Relaxed structures from a DFT study of the etch step *Ga + *OH + HF(g) → *Ga-F + H2O(g) (HF turning OH into H2O) on GaN(10-10), with one OH on each top Ga and one H on each top N

They can include metastable forms, forms that only their symmetry keeps from distorting, and reference structures, such as a clean host or a free molecule. Many lattices were held, and may come from another functional. Learned potentials proposed many of the starting structures, and made any amorphous part.

A slab (1 F, 48 Ga, 25 H, 48 N and 12 O atoms), relaxed in r2SCAN+rVV10 with the first 66 atoms held:
134
Lattice="10.8451 0 0 -4.9375 9.0948 0 0 0 27.5" pbc="T T F"
H 3.904 1.335 6
H 6.695 2.85 6.001
H -1.358 4.366 6.001
H 1.434 5.881 6
H 4.227 7.397 6
H -3.826 8.913 6
O 1.875 0.175 6.474
O 4.667 1.692 6.474
O 7.458 3.207 6.474
O -0.595 4.723 6.474
O 2.197 6.238 6.474
O 4.99 7.754 6.474
H 8.355 1.286 7.27
H 0.302 2.801 7.27
H 3.094 4.317 7.27
H 5.886 5.833 7.27
H -2.167 7.349 7.27
H 0.626 8.865 7.27
Ga 1.416 0.73 8.147
Ga 4.208 2.245 8.147
Ga 7 3.761 8.147
Ga -1.053 5.277 8.147
Ga 1.739 6.793 8.147
Ga 4.531 8.308 8.147
N 8.535 0.926 8.213
N 0.482 2.442 8.213
N 3.275 3.957 8.213
N 6.067 5.473 8.213
N -1.986 6.989 8.213
N 0.806 8.505 8.213
Ga 6.812 0.773 9.089
N 3.098 0.956 9.089
Ga -1.241 2.288 9.089
N 5.89 2.471 9.089
Ga 1.551 3.804 9.089
N -2.163 3.987 9.089
Ga 4.343 5.32 9.089
N 0.629 5.503 9.089
Ga -3.71 6.836 9.089
N 3.421 7.019 9.089
Ga -0.918 8.352 9.089
N -4.632 8.535 9.089
Ga 0.002 0.001 10.917
N 7.124 0.199 10.915
Ga 2.794 1.516 10.917
N -0.929 1.715 10.915
Ga 5.586 3.032 10.918
N 1.863 3.231 10.915
Ga -2.467 4.548 10.918
N 4.656 4.747 10.915
Ga 0.325 6.064 10.917
N -3.397 6.262 10.915
Ga 3.117 7.58 10.917
N -0.605 7.778 10.915
Ga 5.424 0.001 11.837
N 1.702 0.199 11.839
Ga 8.216 1.518 11.838
N 4.494 1.715 11.839
Ga 0.163 3.033 11.837
N 7.285 3.231 11.841
Ga 2.955 4.549 11.837
N -0.767 4.746 11.839
Ga 5.747 6.064 11.838
N 2.025 6.262 11.839
Ga -2.306 7.58 11.837
N 4.817 7.778 11.839
Ga 1.393 0.755 13.676
N 8.518 0.955 13.668
Ga 4.181 2.272 13.677
N 0.463 2.47 13.671
Ga 6.977 3.788 13.675
N 3.25 3.984 13.671
Ga -1.075 5.303 13.676
N 6.046 5.501 13.667
Ga 1.712 6.821 13.676
N -2.004 7.019 13.674
Ga 4.509 8.334 13.674
N 0.779 8.532 13.676
Ga 6.817 0.759 14.583
N 3.092 0.952 14.607
Ga 9.607 2.274 14.593
N 5.883 2.471 14.599
Ga 1.552 3.787 14.6
N 8.677 3.986 14.601
Ga 4.346 5.301 14.59
N 0.622 5.505 14.61
Ga 7.135 6.822 14.59
N 3.415 7.015 14.596
Ga -0.918 8.331 14.611
N 6.206 8.536 14.601
Ga 10.832 0.013 16.432
N 7.127 0.197 16.406
Ga 2.772 1.527 16.437
N 9.91 1.714 16.425
Ga 5.569 3.052 16.427
N 1.85 3.227 16.431
Ga 8.362 4.565 16.428
N 4.643 4.745 16.418
Ga 0.308 6.071 16.442
N 7.437 6.259 16.409
Ga 3.107 7.588 16.423
N -0.614 7.775 16.464
N 1.707 0.167 17.316
N 4.502 1.689 17.303
N 7.294 3.201 17.305
N -0.763 4.716 17.319
N 2.037 6.234 17.312
N 4.827 7.744 17.306
Ga 0.507 9.088 17.338
Ga 8.223 1.492 17.353
Ga 0.166 3 17.384
Ga 2.965 4.511 17.373
Ga 5.756 6.027 17.367
Ga -2.325 7.542 17.396
H 7.084 3.555 18.247
H 1.517 0.518 18.264
H 4.295 2.011 18.257
H -0.976 5.066 18.262
H 1.859 6.567 18.265
H 4.625 8.087 18.252
O 8.396 0.774 19.033
O 3.178 3.829 19.049
O 5.98 5.32 19.033
O -2.224 6.742 19.034
O 0.354 2.285 19.052
O 0.935 8.575 19.074
H 6.747 5.748 19.448
H 1.758 9.019 19.364
H 9.089 1.213 19.547
H 1.08 2.698 19.542
H 3.908 4.257 19.518
H -1.91 7.386 19.689
H -0.255 8.905 19.774
F 3.732 0.02 20.033

A slab (1 F, 48 Ga, 25 H, 48 N and 12 O atoms), relaxed in r2SCAN+rVV10 with the first 66 atoms held:
134
Lattice="10.8451 0 0 -4.9375 9.0948 0 0 0 27.5" pbc="T T F"
H 3.904 1.335 6
H 6.695 2.85 6.001
H -1.358 4.366 6.001
H 1.434 5.881 6
H 4.227 7.397 6
H -3.826 8.913 6
O 1.875 0.175 6.474
O 4.667 1.692 6.474
O 7.458 3.207 6.474
O -0.595 4.723 6.474
O 2.197 6.238 6.474
O 4.99 7.754 6.474
H 8.355 1.286 7.27
H 0.302 2.801 7.27
H 3.094 4.317 7.27
H 5.886 5.833 7.27
H -2.167 7.349 7.27
H 0.626 8.865 7.27
Ga 1.416 0.73 8.147
Ga 4.208 2.245 8.147
Ga 7 3.761 8.147
Ga -1.053 5.277 8.147
Ga 1.739 6.793 8.147
Ga 4.531 8.308 8.147
N 8.535 0.926 8.213
N 0.482 2.442 8.213
N 3.275 3.957 8.213
N 6.067 5.473 8.213
N -1.986 6.989 8.213
N 0.806 8.505 8.213
Ga 6.812 0.773 9.089
N 3.098 0.956 9.089
Ga -1.241 2.288 9.089
N 5.89 2.471 9.089
Ga 1.551 3.804 9.089
N -2.163 3.987 9.089
Ga 4.343 5.32 9.089
N 0.629 5.503 9.089
Ga -3.71 6.836 9.089
N 3.421 7.019 9.089
Ga -0.918 8.352 9.089
N -4.632 8.535 9.089
Ga 0.002 0.001 10.917
N 7.124 0.199 10.915
Ga 2.794 1.516 10.917
N -0.929 1.715 10.915
Ga 5.586 3.032 10.918
N 1.863 3.231 10.915
Ga -2.467 4.548 10.918
N 4.656 4.747 10.915
Ga 0.325 6.064 10.917
N -3.397 6.262 10.915
Ga 3.117 7.58 10.917
N -0.605 7.778 10.915
Ga 5.424 0.001 11.837
N 1.702 0.199 11.839
Ga 8.216 1.518 11.838
N 4.494 1.715 11.839
Ga 0.163 3.033 11.837
N 7.285 3.231 11.841
Ga 2.955 4.549 11.837
N -0.767 4.746 11.839
Ga 5.747 6.064 11.838
N 2.025 6.262 11.839
Ga -2.306 7.58 11.837
N 4.817 7.778 11.839
Ga 1.402 0.755 13.675
N 8.509 0.956 13.679
Ga 4.19 2.274 13.676
N 0.471 2.47 13.668
Ga 6.982 3.793 13.672
N 3.26 3.988 13.67
Ga -1.07 5.309 13.672
N 6.054 5.509 13.668
Ga 1.717 6.826 13.674
N -1.996 7.023 13.673
Ga 4.51 8.341 13.673
N 0.785 8.535 13.678
Ga 6.807 0.751 14.615
N 3.102 0.95 14.605
Ga -1.234 2.28 14.579
N 5.893 2.473 14.594
Ga 1.563 3.784 14.593
N -2.162 3.993 14.595
Ga 4.35 5.317 14.583
N 0.633 5.499 14.6
Ga -3.697 6.829 14.599
N 3.413 7.03 14.603
Ga -0.905 8.327 14.62
N -4.635 8.539 14.595
Ga 0.003 0.013 16.423
Ga 2.795 1.517 16.433
N -0.922 1.715 16.405
Ga 5.586 3.07 16.41
N 1.864 3.218 16.428
Ga -2.473 4.595 16.417
N 4.654 4.758 16.401
Ga 0.323 6.07 16.425
N -3.391 6.287 16.421
Ga 3.094 7.609 16.429
N 7.081 0.203 16.47
N -0.594 7.761 16.459
N 1.713 0.166 17.316
Ga 8.231 1.519 17.309
N 4.523 1.74 17.299
N 7.309 3.225 17.291
Ga 2.984 4.509 17.35
N -0.746 4.713 17.302
N 2.048 6.225 17.303
N 4.826 7.757 17.299
Ga 0.175 3.002 17.356
Ga 5.765 6.039 17.35
Ga -2.267 7.56 17.473
Ga 0.413 9.085 17.486
H 4.276 2.092 18.232
H 7.101 3.565 18.236
H -0.979 5.049 18.244
H 1.525 0.537 18.254
H 1.902 6.524 18.269
H 4.658 8.085 18.254
F -0.879 8.749 18.949
O 8.552 0.937 19.041
O 5.896 5.328 19.031
O -2.366 6.557 19.028
O 0.323 2.305 19.051
O 3.204 3.878 19.052
O 1.557 8.643 19.15
H 7.335 0.103 19.336
H 9.33 1.351 19.449
H 6.701 5.704 19.428
H 1.035 2.729 19.548
H 3.975 4.305 19.457
H -1.911 7.065 19.709
H 0.906 8.726 19.861

A slab (1 F, 48 Ga, 25 H, 48 N and 12 O atoms), relaxed in r2SCAN+rVV10 with the first 66 atoms held:
134
Lattice="10.8451 0 0 -4.9375 9.0948 0 0 0 27.5" pbc="T T F"
H 3.904 1.335 6
H 6.695 2.85 6.001
H -1.358 4.366 6.001
H 1.434 5.881 6
H 4.227 7.397 6
H -3.826 8.913 6
O 1.875 0.175 6.474
O 4.667 1.692 6.474
O 7.458 3.207 6.474
O -0.595 4.723 6.474
O 2.197 6.238 6.474
O 4.99 7.754 6.474
H 8.355 1.286 7.27
H 0.302 2.801 7.27
H 3.094 4.317 7.27
H 5.886 5.833 7.27
H -2.167 7.349 7.27
H 0.626 8.865 7.27
Ga 1.416 0.73 8.147
Ga 4.208 2.245 8.147
Ga 7 3.761 8.147
Ga -1.053 5.277 8.147
Ga 1.739 6.793 8.147
Ga 4.531 8.308 8.147
N 8.535 0.926 8.213
N 0.482 2.442 8.213
N 3.275 3.957 8.213
N 6.067 5.473 8.213
N -1.986 6.989 8.213
N 0.806 8.505 8.213
Ga 6.812 0.773 9.089
N 3.098 0.956 9.089
Ga -1.241 2.288 9.089
N 5.89 2.471 9.089
Ga 1.551 3.804 9.089
N -2.163 3.987 9.089
Ga 4.343 5.32 9.089
N 0.629 5.503 9.089
Ga -3.71 6.836 9.089
N 3.421 7.019 9.089
Ga -0.918 8.352 9.089
N -4.632 8.535 9.089
Ga 0.002 0.001 10.917
N 7.124 0.199 10.915
Ga 2.794 1.516 10.917
N -0.929 1.715 10.915
Ga 5.586 3.032 10.918
N 1.863 3.231 10.915
Ga -2.467 4.548 10.918
N 4.656 4.747 10.915
Ga 0.325 6.064 10.917
N -3.397 6.262 10.915
Ga 3.117 7.58 10.917
N -0.605 7.778 10.915
Ga 5.424 0.001 11.837
N 1.702 0.199 11.839
Ga 8.216 1.518 11.838
N 4.494 1.715 11.839
Ga 0.163 3.033 11.837
N 7.285 3.231 11.841
Ga 2.955 4.549 11.837
N -0.767 4.746 11.839
Ga 5.747 6.064 11.838
N 2.025 6.262 11.839
Ga -2.306 7.58 11.837
N 4.817 7.778 11.839
Ga 1.397 0.755 13.676
N 8.523 0.956 13.671
Ga 4.19 2.277 13.675
N 0.465 2.469 13.67
Ga 6.983 3.789 13.676
N 3.259 3.988 13.667
Ga -1.071 5.305 13.675
N 6.056 5.505 13.674
Ga 1.722 6.824 13.675
N -2.006 7.018 13.675
Ga 4.515 8.335 13.676
N 0.794 8.537 13.668
Ga 6.825 0.758 14.594
N 3.098 0.957 14.599
Ga -1.234 2.275 14.598
N 5.892 2.47 14.599
Ga 1.56 3.787 14.589
N -2.164 3.991 14.608
Ga 4.352 5.306 14.59
N 0.631 5.502 14.596
Ga 7.142 6.819 14.61
N 3.421 7.021 14.602
Ga -0.906 8.339 14.582
N -4.631 8.533 14.607
Ga -0.008 0.015 16.436
N 7.13 0.201 16.426
Ga 2.783 1.537 16.426
N -0.931 1.715 16.429
Ga 5.582 3.052 16.425
N 1.861 3.232 16.417
Ga -2.474 4.559 16.438
N 4.657 4.745 16.408
Ga 0.327 6.075 16.423
Ga 3.116 7.596 16.433
N -0.591 7.779 16.406
N -3.397 6.261 16.462
N 1.721 0.174 17.302
N 4.512 1.688 17.302
N 7.301 3.204 17.317
N -0.747 4.723 17.311
N 2.048 6.229 17.306
Ga -2.275 7.572 17.334
N 4.835 7.749 17.316
Ga 8.232 1.489 17.384
Ga 0.182 3.002 17.37
Ga 2.977 4.51 17.366
Ga 5.742 6.028 17.395
Ga 0.505 9.075 17.354
H 4.301 2.042 18.244
H 1.511 0.492 18.256
H 7.089 3.553 18.26
H -0.926 5.054 18.265
H 1.846 6.57 18.252
H 4.649 8.099 18.263
O 0.39 2.32 19.046
O 3.195 3.805 19.034
O 5.835 5.225 19.033
O 0.671 8.356 19.035
O 8.416 0.775 19.052
O -1.856 7.061 19.074
H 3.962 4.233 19.449
H -1.034 7.505 19.367
H 9.144 1.185 19.541
H 1.121 2.746 19.517
H 1.363 8.793 19.55
H 6.139 5.872 19.689
H -3.057 7.414 19.741
F -4.013 7.641 19.963

A slab (1 F, 48 Ga, 25 H, 48 N and 12 O atoms), relaxed in r2SCAN+rVV10 with the first 66 atoms held:
134
Lattice="10.8451 0 0 -4.9375 9.0948 0 0 0 27.5" pbc="T T F"
H 3.904 1.335 6
H 6.695 2.85 6.001
H -1.358 4.366 6.001
H 1.434 5.881 6
H 4.227 7.397 6
H -3.826 8.913 6
O 1.875 0.175 6.474
O 4.667 1.692 6.474
O 7.458 3.207 6.474
O -0.595 4.723 6.474
O 2.197 6.238 6.474
O 4.99 7.754 6.474
H 8.355 1.286 7.27
H 0.302 2.801 7.27
H 3.094 4.317 7.27
H 5.886 5.833 7.27
H -2.167 7.349 7.27
H 0.626 8.865 7.27
Ga 1.416 0.73 8.147
Ga 4.208 2.245 8.147
Ga 7 3.761 8.147
Ga -1.053 5.277 8.147
Ga 1.739 6.793 8.147
Ga 4.531 8.308 8.147
N 8.535 0.926 8.213
N 0.482 2.442 8.213
N 3.275 3.957 8.213
N 6.067 5.473 8.213
N -1.986 6.989 8.213
N 0.806 8.505 8.213
Ga 6.812 0.773 9.089
N 3.098 0.956 9.089
Ga -1.241 2.288 9.089
N 5.89 2.471 9.089
Ga 1.551 3.804 9.089
N -2.163 3.987 9.089
Ga 4.343 5.32 9.089
N 0.629 5.503 9.089
Ga -3.71 6.836 9.089
N 3.421 7.019 9.089
Ga -0.918 8.352 9.089
N -4.632 8.535 9.089
Ga 0.002 0.001 10.917
N 7.124 0.199 10.915
Ga 2.794 1.516 10.917
N -0.929 1.715 10.915
Ga 5.586 3.032 10.918
N 1.863 3.231 10.915
Ga -2.467 4.548 10.918
N 4.656 4.747 10.915
Ga 0.325 6.064 10.917
N -3.397 6.262 10.915
Ga 3.117 7.58 10.917
N -0.605 7.778 10.915
Ga 5.424 0.001 11.837
N 1.702 0.199 11.839
Ga 8.216 1.518 11.838
N 4.494 1.715 11.839
Ga 0.163 3.033 11.837
N 7.285 3.231 11.841
Ga 2.955 4.549 11.837
N -0.767 4.746 11.839
Ga 5.747 6.064 11.838
N 2.025 6.262 11.839
Ga -2.306 7.58 11.837
N 4.817 7.778 11.839
Ga 1.401 0.759 13.676
N 8.521 0.957 13.666
Ga 4.188 2.276 13.677
N 0.47 2.474 13.669
Ga 6.981 3.79 13.675
N 3.258 3.988 13.67
Ga -1.069 5.308 13.675
N 6.05 5.502 13.668
Ga 1.721 6.825 13.676
N -1.998 7.023 13.675
Ga 4.512 8.337 13.674
N 0.787 8.536 13.675
Ga 6.822 0.761 14.591
N 3.1 0.957 14.608
Ga -1.233 2.276 14.587
N 5.89 2.475 14.602
Ga 1.56 3.791 14.594
N -2.163 3.99 14.601
Ga 4.35 5.304 14.594
N 0.628 5.508 14.606
Ga 7.139 6.824 14.583
N 3.422 7.019 14.601
Ga -0.907 8.338 14.61
N -4.632 8.537 14.598
Ga -0.007 0.021 16.426
N 7.129 0.209 16.41
Ga 2.792 1.538 16.438
N -0.926 1.721 16.413
Ga 5.579 3.042 16.432
N 1.868 3.236 16.423
Ga -2.477 4.562 16.424
N 4.657 4.742 16.423
Ga 0.328 6.083 16.436
N 7.439 6.255 16.41
Ga 3.108 7.605 16.43
N -0.607 7.778 16.461
N 1.717 0.181 17.303
N 4.517 1.681 17.319
N 7.303 3.207 17.316
N -0.752 4.725 17.309
N 2.049 6.237 17.312
Ga -2.315 7.559 17.345
N 4.832 7.756 17.303
Ga 8.239 1.488 17.366
Ga 0.182 3.002 17.359
Ga 2.971 4.522 17.376
Ga 5.747 6.047 17.356
Ga 0.524 9.068 17.402
H 1.842 6.616 18.248
H 1.489 0.494 18.255
H 4.305 2.04 18.258
H 7.115 3.529 18.271
H -0.893 5.029 18.276
H 4.662 8.111 18.253
O 8.477 0.801 19.037
O 0.344 2.331 19.042
O 3.18 3.791 19.038
O 6.034 5.374 19.046
O 0.934 8.398 19.036
O -2.268 6.976 19.112
H -2.755 6.137 19.174
H 1.691 8.871 19.417
H 9.242 1.194 19.484
H 1.071 2.737 19.534
H 3.897 4.221 19.524
H 5.954 6.08 19.704
H -3.399 7.728 19.73
F -4.289 8.1 19.958

A slab (1 F, 48 Ga, 23 H, 48 N and 11 O atoms), relaxed in r2SCAN+rVV10 with the first 66 atoms held:
131
Lattice="10.8451 0 0 -4.9375 9.0948 0 0 0 27.5" pbc="T T F"
H 3.904 1.335 6
H 6.695 2.85 6.001
H -1.358 4.366 6.001
H 1.434 5.881 6
H 4.227 7.397 6
H -3.826 8.913 6
O 1.875 0.175 6.474
O 4.667 1.692 6.474
O 7.458 3.207 6.474
O -0.595 4.723 6.474
O 2.197 6.238 6.474
O 4.99 7.754 6.474
H 8.355 1.286 7.27
H 0.302 2.801 7.27
H 3.094 4.317 7.27
H 5.886 5.833 7.27
H -2.167 7.349 7.27
H 0.626 8.865 7.27
Ga 1.416 0.73 8.147
Ga 4.208 2.245 8.147
Ga 7 3.761 8.147
Ga -1.053 5.277 8.147
Ga 1.739 6.793 8.147
Ga 4.531 8.308 8.147
N 8.535 0.926 8.213
N 0.482 2.442 8.213
N 3.275 3.957 8.213
N 6.067 5.473 8.213
N -1.986 6.989 8.213
N 0.806 8.505 8.213
Ga 6.812 0.773 9.089
N 3.098 0.956 9.089
Ga -1.241 2.288 9.089
N 5.89 2.471 9.089
Ga 1.551 3.804 9.089
N -2.163 3.987 9.089
Ga 4.343 5.32 9.089
N 0.629 5.503 9.089
Ga -3.71 6.836 9.089
N 3.421 7.019 9.089
Ga -0.918 8.352 9.089
N -4.632 8.535 9.089
Ga 0.002 0.001 10.917
N 7.124 0.199 10.915
Ga 2.794 1.516 10.917
N -0.929 1.715 10.915
Ga 5.586 3.032 10.918
N 1.863 3.231 10.915
Ga -2.467 4.548 10.918
N 4.656 4.747 10.915
Ga 0.325 6.064 10.917
N -3.397 6.262 10.915
Ga 3.117 7.58 10.917
N -0.605 7.778 10.915
Ga 5.424 0.001 11.837
N 1.702 0.199 11.839
Ga 8.216 1.518 11.838
N 4.494 1.715 11.839
Ga 0.163 3.033 11.837
N 7.285 3.231 11.841
Ga 2.955 4.549 11.837
N -0.767 4.746 11.839
Ga 5.747 6.064 11.838
N 2.025 6.262 11.839
Ga -2.306 7.58 11.837
N 4.817 7.778 11.839
Ga 1.397 0.758 13.674
N 8.519 0.955 13.674
Ga 4.191 2.277 13.677
N 0.469 2.473 13.666
Ga 6.981 3.788 13.677
N 3.263 3.99 13.67
Ga -1.071 5.305 13.675
N 6.05 5.503 13.671
Ga 1.72 6.825 13.676
N -2.005 7.017 13.667
Ga 4.514 8.335 13.676
N 0.792 8.539 13.675
Ga 6.826 0.757 14.607
N 3.097 0.958 14.6
Ga -1.232 2.279 14.589
N 5.891 2.47 14.608
Ga 1.562 3.789 14.589
N -2.165 3.99 14.6
Ga 4.353 5.307 14.596
N 0.631 5.503 14.601
Ga -3.704 6.821 14.595
N 3.418 7.022 14.607
Ga -0.916 8.336 14.583
N -4.631 8.535 14.599
Ga -0.008 0.019 16.427
Ga 2.779 1.532 16.427
N -0.921 1.721 16.409
Ga 5.585 3.052 16.435
N 1.868 3.234 16.418
Ga -2.476 4.56 16.431
N 4.658 4.748 16.426
Ga 0.316 6.075 16.429
N 7.445 6.259 16.423
Ga 3.116 7.594 16.439
N -0.615 7.77 16.408
N 7.127 0.199 16.455
N 1.718 0.168 17.307
N 4.507 1.687 17.313
N 7.306 3.197 17.317
N -0.751 4.716 17.308
N 2.039 6.235 17.316
N 4.837 7.752 17.312
Ga 0.479 9.075 17.324
Ga 8.252 1.491 17.398
Ga 0.181 3.003 17.361
Ga 2.973 4.515 17.367
Ga 5.762 6.038 17.378
Ga -2.297 7.547 17.368
H 1.51 0.524 18.249
H 4.631 8.133 18.247
H 4.302 2.033 18.259
H 7.097 3.558 18.257
H -0.959 5.066 18.251
H 1.853 6.563 18.27
O 8.673 0.824 19.033
O 0.446 2.315 19.034
O 3.19 3.814 19.041
O 5.98 5.319 19.043
O -2.095 6.831 19.038
F 0.614 8.372 18.977
H 9.428 1.301 19.412
H 1.168 2.771 19.49
H 3.902 4.262 19.519
H 6.687 5.769 19.527
H -1.412 7.293 19.541
